Relaxed surfaces of AcNi2Al3 (Cmcm)

Miller indices refer to the conventional cell with roughly a = 10.3 Å, b = 7.9 Å, c = 5.2 Å. A slab's termination, or an adsorbate's site, needn't be the most stable one. Unless it was free, the lattice is the bulk crystal's, which may come from another functional.

A (110) slab (4 Ac, 12 Al and 8 Ni atoms), relaxed in RPBE with the first 10 atoms held:
24
Lattice="5.2406 0 0 0 6.5983 0 0 0 27.6779" pbc="T T F"
Al 1.31 5.643 11.644
Al 1.31 2.953 11.718
Ni 0 1.017 12.483
Ni 2.62 1.017 12.483
Ac 3.93 4.294 13.423
Al 1.31 6.295 14.255
Al 3.93 0.801 14.554
Ac 1.31 2.803 15.386
Ni 0 6.08 16.326
Ni 2.62 6.08 16.326
Al 1.31 4.656 8.075
Al 3.93 5.465 8.221
Ac 1.31 1.218 8.887
Ni 2.636 4.272 10.049
Ni 5.225 4.272 10.049
Al 3.93 2.333 10.77
Al 3.93 6.29 10.792
Al 3.93 4.157 17.038
Al 3.93 1.398 17.178
Al 1.31 0.825 18.124
Al 1.31 4.776 18.087
Ni 2.629 2.828 18.631
Ni 5.232 2.828 18.631
Ac 3.93 5.95 19.726

A (110) slab with C added as an adsorbate (4 Ac, 12 Al, 1 C and 8 Ni atoms), relaxed in RPBE with the first 17 atoms held:
25
Lattice="5.2406 0 0 0 6.5983 0 0 0 27.6779" pbc="T T F"
Ac 3.93 5.95 6.702
Ni 2.629 2.828 7.797
Ni 5.232 2.828 7.797
Al 1.31 0.825 8.304
Al 1.31 4.776 8.34
Al 3.93 1.398 9.25
Al 3.93 4.157 9.39
Ni 0 6.08 10.102
Ni 2.62 6.08 10.102
Ac 1.31 2.803 11.042
Al 3.93 0.801 11.874
Al 1.31 6.295 12.173
Ac 3.93 4.294 13.005
Ni 0 1.017 13.945
Ni 2.62 1.017 13.945
Al 1.31 2.953 14.71
Al 1.31 5.643 14.784
Al 3.93 6.279 15.581
Al 3.93 2.29 15.834
Ni 0.005 4.292 16.367
Ni 2.615 4.292 16.367
C 3.93 0.847 17.265
Ac 1.31 1.278 17.689
Al 3.93 5.614 18.105
Al 1.31 4.724 18.348
